Relaxed structures from a DFT study of interstitial F in amorphous In-Ga-Zn oxide (In:Ga:Zn = 3:2:1)

They can include metastable forms and reference structures, such as a clean host or a free molecule. Learned potentials proposed many of the starting structures, and made any amorphous part.

A periodic cell (FGa24In36O102Zn12, charge -1), relaxed in r2SCAN:
175
Lattice="13.0278 0 0 0 13.0278 0 0 0 13.0278" pbc="T T T"
O 11.946 1.263 0.002
Zn 0.764 8.647 0.013
O 7.7 5.839 0.089
Ga 2.709 5.641 0.151
In 3.665 0.876 0.349
O 8.97 0.874 0.342
O 7.079 2.847 0.311
O 8.51 10.253 0.302
In 6.292 11.067 0.268
O 4.422 6.106 0.732
O 9.791 8.047 0.716
In 12.63 5.093 0.803
O 3.927 3.083 0.876
Ga 10.407 9.815 0.943
O 11.037 11.524 1.085
Ga 2.821 10.672 1.176
O 5.776 12.92 1.152
In 10.467 2.26 1.339
In 7.712 8.343 1.338
O 1.682 4.854 1.392
O 1.158 9.934 1.367
Zn 7.639 4.481 1.567
In 7.442 1.225 1.772
O 0.578 12.677 1.758
O 3.561 8.666 1.898
O 11.564 3.869 1.978
Ga 2.612 3.374 2.141
O 6.516 10.183 2.217
O 1.052 2.434 2.315
O 12.327 6.584 2.311
O 3.216 0.783 2.369
O 8.695 2.862 2.477
Ga 4.931 6.07 2.529
In 12.7 10.952 2.484
O 8.926 5.718 2.558
In 10.364 7.249 2.616
O 3.843 11.12 2.649
O 11.231 9.421 2.685
O 6.082 4.687 2.819
Ga 1.46 0.753 2.885
O 5.959 7.617 2.897
Ga 4.96 9.426 2.884
O 11.272 1.347 3.04
In 4.904 12.894 3.204
O 8.442 12.893 3.242
O 8.642 8.503 3.251
O 6.191 1.544 3.508
Zn 2.719 7.841 3.495
In 12.52 2.974 3.624
O 3.534 6.1 3.702
O 3.42 3.222 3.799
Ga 10.167 0.187 3.903
Zn 7.611 11.198 3.913
In 9.152 4.259 3.986
O 11.358 11.807 4.177
In 5.503 3.349 4.343
O 1.022 10.921 4.284
In 12.778 6.368 4.352
O 0.701 4.503 4.467
In 7.324 7.459 4.473
O 1.156 7.872 4.539
O 4.03 9.216 4.491
Zn 2.921 11.057 4.469
O 0.733 0.928 4.598
O 11.078 4.176 4.685
O 5.912 11.739 4.722
O 10.987 7.575 4.782
In 10.661 9.723 4.765
Zn 7.761 1.286 4.906
O 3.589 12.879 5.026
In 2.652 4.686 5.091
O 7.509 3.586 5.198
O 8.623 6.071 5.33
O 8.918 10.711 5.277
O 9.632 1.112 5.41
In 12.874 12.148 5.578
O 6.819 8.898 6.001
In 1.09 9.242 6.032
In 2.194 1.152 6.086
O 4.479 3.963 6.168
O 12.258 10.206 6.236
Ga 5.196 12.863 6.18
O 6.433 1.16 6.293
O 6.174 6.278 6.325
In 4.803 9.63 6.341
Ga 11.564 4.324 6.435
Ga 7.542 5.003 6.455
O 12.443 5.974 6.559
O 2.494 6.067 6.642
O 2.767 10.338 6.646
In 10.126 6.923 6.651
O 12.116 2.693 7.019
Zn 10.561 1.378 7.057
O 1.886 2.94 7.148
Zn 4.386 5.942 7.095
O 10.02 4.884 7.242
In 8.37 10.2 7.208
O 1.023 12.753 7.187
O 10.115 8.935 7.269
O 3.852 0.785 7.403
O 5.15 11.407 7.409
Ga 6.675 7.76 7.557
Ga 0.993 6.331 7.664
Zn 7.208 1.983 7.814
O 4.771 7.943 7.778
O 0.541 8.18 7.814
O 8.311 6.968 7.931
In 3.901 2.97 7.963
O 7.457 4.099 8.022
Zn 11.791 9.468 8.053
In 3.099 11.883 8.13
O 11.172 12.951 8.211
O 9.061 1.834 8.296
Ga 0.355 3.086 8.328
O 7.922 11.855 8.425
O 7.071 9.271 8.661
O 0.68 4.896 8.875
O 4.427 4.975 8.893
In 9.415 3.866 8.996
O 5.726 2.345 9.073
In 13.007 12.71 9.165
O 2.471 7.127 9.361
Ga 3.989 8.256 9.431
O 12.419 10.571 9.43
In 6.115 11.092 9.383
In 9.366 12.969 9.407
O 11.376 3.69 9.625
O 4.017 10.033 9.625
Ga 8.57 7.201 9.743
O 1.894 12.15 9.735
O 0.317 1.869 9.772
O 3.194 2.307 9.831
In 6.357 4.338 9.793
Zn 0.943 8.331 9.843
O 9.792 5.835 10.116
O 4.616 12.48 10.066
Ga 4.709 1.262 10.2
Ga 3.466 5.777 10.259
O 6.996 6.4 10.277
O 12.313 7.499 10.31
In 12.172 5.467 10.413
O 8.153 3.597 10.742
F 7.53 0.818 10.835
O 9.224 8.513 10.847
O 10.086 1.157 10.939
O 9.78 11.439 10.942
O 4.501 7.244 10.963
In 1.752 2.931 11.152
Ga 12.676 10.458 11.229
In 3.019 11.143 11.159
In 11.688 2.456 11.283
O 1.371 9.65 11.28
O 6.842 10.757 11.311
Ga 8.581 10.141 11.436
O 2.674 4.795 11.533
O 12.704 12.264 11.617
O 5.444 4.715 11.652
Zn 10.909 7.835 11.77
Ga 8.514 2.082 11.875
O 0.037 4.028 11.865
O 4.956 1.653 11.956
Ga 6.292 6.428 12.006
In 9.315 5.149 12.069
O 11.271 5.976 12.425
O 9.994 3.264 12.543
O 11.896 9.372 12.549
In 10.541 12.678 12.476
O 1.781 1.527 12.616
O 2.099 7.327 12.749
Ga 5.374 3.278 12.786
O 4.22 10.262 12.829
In 4.104 8.15 12.946
O 6.249 8.095 12.896
Ga 0.55 0.215 13.008
O 2.491 12.12 12.97

A periodic cell (FGa24In36O102Zn12, charge -1), relaxed in HSE06:
175
Lattice="13.0278 0 0 0 13.0278 0 0 0 13.0278" pbc="T T T"
O 11.924 1.266 -0.001
Ga 2.7 5.656 0.127
O 7.731 5.751 0.065
In 6.234 11.115 0.218
O 7.064 2.811 0.317
O 8.572 10.283 0.286
In 3.618 0.897 0.351
O 8.981 0.881 0.38
O 4.401 6.101 0.742
O 9.782 8.057 0.729
O 3.897 3.091 0.847
In 12.608 5.122 0.783
Ga 10.436 9.813 0.918
O 11.086 11.515 1.059
Ga 2.835 10.673 1.151
O 5.802 12.934 1.168
In 10.458 2.271 1.338
In 7.715 8.459 1.322
O 1.165 9.961 1.342
O 1.651 4.873 1.352
Zn 7.637 4.483 1.579
In 7.451 1.229 1.798
O 0.594 12.696 1.753
O 11.557 3.884 1.938
O 3.545 8.666 1.876
O 6.436 10.114 2.033
Ga 2.594 3.41 2.11
O 1.056 2.453 2.334
O 12.278 6.576 2.328
O 3.224 0.785 2.369
O 8.697 2.879 2.49
Ga 4.925 6.084 2.533
In 12.718 10.969 2.462
O 8.892 5.746 2.609
In 10.329 7.261 2.611
O 3.849 11.129 2.623
O 11.255 9.443 2.68
O 6.06 4.687 2.807
Ga 4.951 9.416 2.848
Ga 1.469 0.772 2.888
O 5.94 7.619 2.936
O 11.298 1.4 3.042
O 8.64 8.542 3.239
In 4.912 12.893 3.188
O 8.49 12.942 3.295
O 6.187 1.548 3.525
Zn 2.717 7.854 3.491
In 12.514 3.044 3.585
O 3.52 6.112 3.695
O 3.412 3.271 3.753
Ga 10.214 0.259 3.935
In 9.14 4.281 4
Zn 7.722 11.403 4.223
O 11.363 11.84 4.185
In 5.473 3.358 4.309
O 1.027 10.901 4.268
In 12.756 6.404 4.353
In 7.35 7.484 4.447
Zn 2.93 11.061 4.443
O 0.686 4.54 4.459
O 1.155 7.874 4.548
O 4.036 9.248 4.472
O 0.777 0.884 4.604
O 11.061 4.186 4.68
In 10.697 9.735 4.729
O 5.919 11.741 4.705
O 10.947 7.593 4.792
Zn 7.783 1.411 4.943
O 3.617 12.874 5.021
In 2.644 4.699 5.06
O 7.487 3.591 5.185
O 9.661 1.171 5.431
O 8.582 6.078 5.353
O 9.001 10.664 5.426
In 12.899 12.119 5.558
O 6.818 8.874 5.996
In 1.104 9.241 6.032
In 2.199 1.108 6.104
O 4.448 3.916 6.146
O 12.259 10.178 6.216
Ga 5.203 12.855 6.18
O 6.487 1.094 6.332
In 4.811 9.617 6.324
Ga 11.561 4.34 6.425
O 6.131 6.248 6.352
Ga 7.499 4.998 6.46
O 12.431 5.989 6.535
O 2.475 6.029 6.638
O 2.774 10.33 6.64
In 10.095 6.918 6.66
O 12.113 2.724 7.028
Zn 10.574 1.398 7.094
Zn 4.355 5.922 7.11
O 1.892 2.889 7.155
O 10.027 4.892 7.247
O 1.01 12.725 7.176
In 8.446 10.116 7.334
O 3.856 0.757 7.402
O 10.142 8.852 7.427
O 5.163 11.385 7.395
Ga 6.645 7.739 7.534
Ga 0.971 6.321 7.641
O 4.751 7.952 7.763
O 0.569 8.175 7.806
Zn 7.201 1.955 7.861
O 8.273 6.958 7.931
In 3.894 2.953 7.961
O 7.454 4.082 8.02
Zn 11.855 9.421 8.067
In 3.128 11.849 8.13
O 11.187 12.977 8.246
O 9.058 1.822 8.327
Ga 0.373 3.072 8.313
O 7.967 11.792 8.491
O 7.04 9.24 8.668
O 0.643 4.89 8.843
O 4.427 4.952 8.897
In 9.402 3.866 8.987
O 5.705 2.341 9.085
In 13.024 12.704 9.157
O 2.49 7.116 9.356
Ga 3.996 8.255 9.426
O 12.415 10.593 9.425
In 6.119 11.076 9.382
In 9.398 12.96 9.421
O 4.009 10.032 9.617
O 11.332 3.69 9.659
Ga 8.549 7.2 9.737
O 1.91 12.146 9.709
O 0.307 1.879 9.767
O 3.18 2.301 9.829
In 6.358 4.327 9.794
Zn 0.968 8.29 9.866
O 9.781 5.845 10.102
O 4.63 12.469 10.051
Ga 4.687 1.25 10.202
Ga 3.485 5.777 10.261
O 7.001 6.367 10.29
O 12.328 7.468 10.289
In 12.169 5.448 10.401
O 8.151 3.582 10.729
O 9.208 8.518 10.832
F 7.505 0.817 10.89
O 4.508 7.244 10.948
O 10.067 1.148 10.964
O 9.798 11.444 10.954
In 1.739 2.932 11.146
In 3.003 11.138 11.145
Ga 12.667 10.473 11.218
In 11.67 2.449 11.283
O 1.358 9.661 11.26
O 6.847 10.749 11.313
Ga 8.595 10.151 11.438
O 2.663 4.797 11.516
O 12.712 12.272 11.616
O 5.443 4.691 11.654
Zn 10.908 7.833 11.723
O 0.025 4.023 11.848
Ga 8.501 2.079 11.893
O 4.917 1.631 11.961
In 9.329 5.125 12.027
Ga 6.329 6.376 12.025
O 11.268 5.978 12.403
O 9.981 3.256 12.545
O 11.894 9.362 12.519
In 10.523 12.681 12.493
O 1.75 1.532 12.607
O 2.121 7.344 12.723
Ga 5.369 3.25 12.783
O 4.199 10.24 12.785
O 6.271 8.021 12.906
In 4.141 8.134 12.941
Ga 0.519 0.229 13.009
Zn 0.788 8.672 13.018
O 2.524 12.127 12.952
